Relaxed crystal structures

Sr2MgIn3 (Fmmm), relaxed in r2SCAN+rVV10:
{"group": "Fmmm", "cell": {"a": 8.035, "b": 10.115, "c": 17.533}, "sites": [["Sr", "8f", 0.25, 0.25, 0.25], ["Sr", "8g", 0.2492, 0, 0], ["Mg", "8i", 0, 0, 0.1674], ["In", "8i", 0, 0, 0.3325], ["In", "16m", 0, 0.2505, 0.0839]]}

Sr2BeSi (P63/mmc), relaxed in r2SCAN+rVV10:
{"group": "P6_3/mmc", "cell": {"a": 4.08, "c": 16.436}, "sites": [["Sr", "4f", "1/3", "2/3", 0.1171], ["Si", "2b", 0, 0, 0.25], ["Be", "2d", "1/3", "2/3", 0.75]]}

Na2Sr4Be5Si5 (R3m), relaxed in r2SCAN+rVV10:
{"group": "R3m", "cell": {"a": 4.059, "c": 70.75}, "sites": [["Sr", "3a", 0, 0, 0.0311], ["Sr", "3a", 0, 0, 0.967], ["Sr", "3a", 0, 0, 0.095], ["Sr", "3a", 0, 0, 0.903], ["Na", "3a", 0, 0, 0.151], ["Na", "3a", 0, 0, 0.8473], ["Si", "3a", 0, 0, 0.3323], ["Be", "3a", 0, 0, 0.6657], ["Be", "3a", 0, 0, 0.3966], ["Be", "3a", 0, 0, 0.2682], ["Si", "3a", 0, 0, 0.7299], ["Si", "3a", 0, 0, 0.6015], ["Si", "3a", 0, 0, 0.4602], ["Si", "3a", 0, 0, 0.2046], ["Be", "3a", 0, 0, 0.7939], ["Be", "3a", 0, 0, 0.5376]]}

KSr3Cu3Si5 (P3m1), relaxed in r2SCAN+rVV10:
{"group": "P3m1", "cell": {"a": 4.041, "c": 19.558}, "sites": [["K", "1a", 0, 0, 0], ["Sr", "1a", 0, 0, 0.2499], ["Sr", "1a", 0, 0, 0.5097], ["Sr", "1a", 0, 0, 0.7448], ["Cu", "1b", "1/3", "2/3", 0.1349], ["Si", "1c", "2/3", "1/3", 0.1353], ["Si", "1b", "1/3", "2/3", 0.3634], ["Si", "1c", "2/3", "1/3", 0.3962], ["Cu", "1b", "1/3", "2/3", 0.6246], ["Si", "1c", "2/3", "1/3", 0.6258], ["Si", "1b", "1/3", "2/3", 0.8638], ["Cu", "1c", "2/3", "1/3", 0.8649]]}

SrCuSi (P63/mmc), relaxed in r2SCAN+rVV10:
{"group": "P6_3/mmc", "cell": {"a": 4.07, "c": 9.35}, "sites": [["Sr", "2a", 0, 0, 0], ["Cu", "2c", "1/3", "2/3", 0.25], ["Si", "2d", "1/3", "2/3", 0.75]]}

NaSr3Th2Cu5Si5 (R3m), relaxed in r2SCAN+rVV10:
{"group": "R3m", "cell": {"a": 4.188, "c": 72.401}, "sites": [["Na", "3a", 0, 0, 0], ["Th", "3a", 0, 0, 0.0521], ["Sr", "3a", 0, 0, 0.11], ["Th", "3a", 0, 0, 0.1679], ["Sr", "3a", 0, 0, 0.2258], ["Sr", "3a", 0, 0, 0.2845], ["Si", "3a", 0, 0, 0.3597], ["Si", "3a", 0, 0, 0.7456], ["Si", "3a", 0, 0, 0.4748], ["Si", "3a", 0, 0, 0.8608], ["Si", "3a", 0, 0, 0.5899], ["Cu", "3a", 0, 0, 0.6919], ["Cu", "3a", 0, 0, 0.4122], ["Cu", "3a", 0, 0, 0.8076], ["Cu", "3a", 0, 0, 0.5281], ["Cu", "3a", 0, 0, 0.923]]}

NaLiSr2Th2Cu5Si5 (R3m), relaxed in r2SCAN+rVV10:
{"group": "R3m", "cell": {"a": 4.168, "c": 64.691}, "sites": [["Na", "3a", 0, 0, 0], ["Th", "3a", 0, 0, 0.058], ["Sr", "3a", 0, 0, 0.1233], ["Th", "3a", 0, 0, 0.1886], ["Sr", "3a", 0, 0, 0.2539], ["Li", "3a", 0, 0, 0.3057], ["Si", "3a", 0, 0, 0.3628], ["Si", "3a", 0, 0, 0.7553], ["Si", "3a", 0, 0, 0.4922], ["Si", "3a", 0, 0, 0.8849], ["Si", "3a", 0, 0, 0.623], ["Cu", "3a", 0, 0, 0.6944], ["Cu", "3a", 0, 0, 0.4217], ["Cu", "3a", 0, 0, 0.825], ["Cu", "3a", 0, 0, 0.5522], ["Cu", "3a", 0, 0, 0.9556]]}

Na2Sr4Zn5Si5 (R3m), relaxed in r2SCAN+rVV10:
{"group": "R3m", "cell": {"a": 4.28, "c": 69.21}, "sites": [["Sr", "3a", 0, 0, 0.0323], ["Sr", "3a", 0, 0, 0.9677], ["Sr", "3a", 0, 0, 0.0969], ["Sr", "3a", 0, 0, 0.903], ["Na", "3a", 0, 0, 0.1535], ["Na", "3a", 0, 0, 0.8471], ["Si", "3a", 0, 0, 0.3332], ["Zn", "3a", 0, 0, 0.6666], ["Zn", "3a", 0, 0, 0.3981], ["Zn", "3a", 0, 0, 0.2686], ["Si", "3a", 0, 0, 0.7313], ["Si", "3a", 0, 0, 0.6019], ["Si", "3a", 0, 0, 0.4624], ["Si", "3a", 0, 0, 0.2043], ["Zn", "3a", 0, 0, 0.796], ["Zn", "3a", 0, 0, 0.5374]]}

Na2Sr3YCuZn4Si5 (R3m), relaxed in r2SCAN+rVV10:
{"group": "R3m", "cell": {"a": 4.236, "c": 67.214}, "sites": [["Na", "3a", 0, 0, 0], ["Sr", "3a", 0, 0, 0.0582], ["Sr", "3a", 0, 0, 0.1252], ["Sr", "3a", 0, 0, 0.1922], ["Y", "3a", 0, 0, 0.2558], ["Na", "3a", 0, 0, 0.3068], ["Si", "3a", 0, 0, 0.3585], ["Si", "3a", 0, 0, 0.7584], ["Si", "3a", 0, 0, 0.4921], ["Si", "3a", 0, 0, 0.8922], ["Si", "3a", 0, 0, 0.6143], ["Zn", "3a", 0, 0, 0.6913], ["Zn", "3a", 0, 0, 0.425], ["Zn", "3a", 0, 0, 0.8255], ["Zn", "3a", 0, 0, 0.5617], ["Cu", "3a", 0, 0, 0.9485]]}

Na2Sr4CuZn3AlSi5 (R3m), relaxed in r2SCAN+rVV10:
{"group": "R3m", "cell": {"a": 4.245, "c": 70.121}, "sites": [["Sr", "3a", 0, 0, 0.0323], ["Sr", "3a", 0, 0, 0.9683], ["Sr", "3a", 0, 0, 0.1035], ["Sr", "3a", 0, 0, 0.904], ["Na", "3a", 0, 0, 0.1568], ["Na", "3a", 0, 0, 0.8478], ["Si", "3a", 0, 0, 0.3339], ["Zn", "3a", 0, 0, 0.6675], ["Al", "3a", 0, 0, 0.4012], ["Zn", "3a", 0, 0, 0.2694], ["Si", "3a", 0, 0, 0.733], ["Si", "3a", 0, 0, 0.6031], ["Si", "3a", 0, 0, 0.4671], ["Si", "3a", 0, 0, 0.206], ["Cu", "3a", 0, 0, 0.8005], ["Zn", "3a", 0, 0, 0.5384]]}

Na2Sr3LaCuZn4Si5 (R3m), relaxed in r2SCAN+rVV10:
{"group": "R3m", "cell": {"a": 4.269, "c": 67.986}, "sites": [["Na", "3a", 0, 0, 0], ["Sr", "3a", 0, 0, 0.0573], ["Sr", "3a", 0, 0, 0.1232], ["Sr", "3a", 0, 0, 0.1899], ["La", "3a", 0, 0, 0.2502], ["Na", "3a", 0, 0, 0.3076], ["Si", "3a", 0, 0, 0.3579], ["Si", "3a", 0, 0, 0.7567], ["Si", "3a", 0, 0, 0.4894], ["Si", "3a", 0, 0, 0.5561], ["Si", "3a", 0, 0, 0.9491], ["Zn", "3a", 0, 0, 0.6909], ["Zn", "3a", 0, 0, 0.4235], ["Zn", "3a", 0, 0, 0.823], ["Cu", "3a", 0, 0, 0.8882], ["Zn", "3a", 0, 0, 0.6155]]}

Na2Sr3LaCuZn4GeSi4 (R3m), relaxed in r2SCAN+rVV10:
{"group": "R3m", "cell": {"a": 4.271, "c": 68.121}, "sites": [["Na", "3a", 0, 0, 0], ["Sr", "3a", 0, 0, 0.0578], ["Sr", "3a", 0, 0, 0.1234], ["Sr", "3a", 0, 0, 0.1892], ["La", "3a", 0, 0, 0.2549], ["Na", "3a", 0, 0, 0.3079], ["Ge", "3a", 0, 0, 0.3587], ["Si", "3a", 0, 0, 0.7573], ["Si", "3a", 0, 0, 0.4897], ["Si", "3a", 0, 0, 0.8892], ["Si", "3a", 0, 0, 0.6167], ["Zn", "3a", 0, 0, 0.691], ["Zn", "3a", 0, 0, 0.4238], ["Zn", "3a", 0, 0, 0.823], ["Zn", "3a", 0, 0, 0.5569], ["Cu", "3a", 0, 0, 0.9507]]}

Na2Sr3CaZn5Si5 (R3m), relaxed in r2SCAN+rVV10:
{"group": "R3m", "cell": {"a": 4.257, "c": 68.265}, "sites": [["Sr", "3a", 0, 0, 0.0323], ["Sr", "3a", 0, 0, 0.9658], ["Ca", "3a", 0, 0, 0.0955], ["Sr", "3a", 0, 0, 0.9], ["Na", "3a", 0, 0, 0.15], ["Na", "3a", 0, 0, 0.8427], ["Si", "3a", 0, 0, 0.332], ["Zn", "3a", 0, 0, 0.6657], ["Si", "3a", 0, 0, 0.3992], ["Zn", "3a", 0, 0, 0.2661], ["Zn", "3a", 0, 0, 0.7327], ["Si", "3a", 0, 0, 0.5994], ["Zn", "3a", 0, 0, 0.4584], ["Si", "3a", 0, 0, 0.2006], ["Si", "3a", 0, 0, 0.792], ["Zn", "3a", 0, 0, 0.5336]]}

Na2Sr3LaCuZn4Si5 (P63mc), relaxed in r2SCAN+rVV10:
{"group": "P6_3mc", "cell": {"a": 4.274, "c": 45.175}, "sites": [["Na", "2b", "1/3", "2/3", 0], ["Sr", "2b", "1/3", "2/3", 0.0861], ["Sr", "2b", "1/3", "2/3", 0.1852], ["Sr", "2b", "1/3", "2/3", 0.2846], ["La", "2b", "1/3", "2/3", 0.3752], ["Na", "2b", "1/3", "2/3", 0.4616], ["Si", "2b", "1/3", "2/3", 0.5369], ["Zn", "2a", 0, 0, 0.0363], ["Si", "2a", 0, 0, 0.1354], ["Zn", "2b", "1/3", "2/3", 0.6355], ["Si", "2b", "1/3", "2/3", 0.7343], ["Zn", "2a", 0, 0, 0.2349], ["Si", "2a", 0, 0, 0.3333], ["Cu", "2b", "1/3", "2/3", 0.8324], ["Si", "2b", "1/3", "2/3", 0.9235], ["Zn", "2a", 0, 0, 0.4234]]}

Na2Sr3NdCuZn4Si5 (R3m), relaxed in r2SCAN+rVV10:
{"group": "R3m", "cell": {"a": 4.247, "c": 67.804}, "sites": [["Na", "3a", 0, 0, 0], ["Sr", "3a", 0, 0, 0.0578], ["Sr", "3a", 0, 0, 0.1241], ["Sr", "3a", 0, 0, 0.1905], ["Nd", "3a", 0, 0, 0.2553], ["Na", "3a", 0, 0, 0.3076], ["Si", "3a", 0, 0, 0.3585], ["Si", "3a", 0, 0, 0.7577], ["Si", "3a", 0, 0, 0.4907], ["Si", "3a", 0, 0, 0.8906], ["Si", "3a", 0, 0, 0.616], ["Zn", "3a", 0, 0, 0.6912], ["Zn", "3a", 0, 0, 0.4242], ["Zn", "3a", 0, 0, 0.824], ["Zn", "3a", 0, 0, 0.5589], ["Cu", "3a", 0, 0, 0.9499]]}

Na2Sr3NdCuZn4Si5 (P63mc), relaxed in r2SCAN+rVV10:
{"group": "P6_3mc", "cell": {"a": 4.261, "c": 44.971}, "sites": [["Na", "2b", "1/3", "2/3", 0], ["Sr", "2b", "1/3", "2/3", 0.0866], ["Sr", "2b", "1/3", "2/3", 0.1863], ["Sr", "2b", "1/3", "2/3", 0.2864], ["Nd", "2b", "1/3", "2/3", 0.3759], ["Na", "2b", "1/3", "2/3", 0.4608], ["Si", "2b", "1/3", "2/3", 0.5371], ["Zn", "2a", 0, 0, 0.0366], ["Si", "2a", 0, 0, 0.1363], ["Zn", "2b", "1/3", "2/3", 0.6363], ["Si", "2b", "1/3", "2/3", 0.7359], ["Zn", "2a", 0, 0, 0.2364], ["Si", "2a", 0, 0, 0.3355], ["Cu", "2b", "1/3", "2/3", 0.835], ["Si", "2b", "1/3", "2/3", 0.9226], ["Zn", "2a", 0, 0, 0.4215]]}
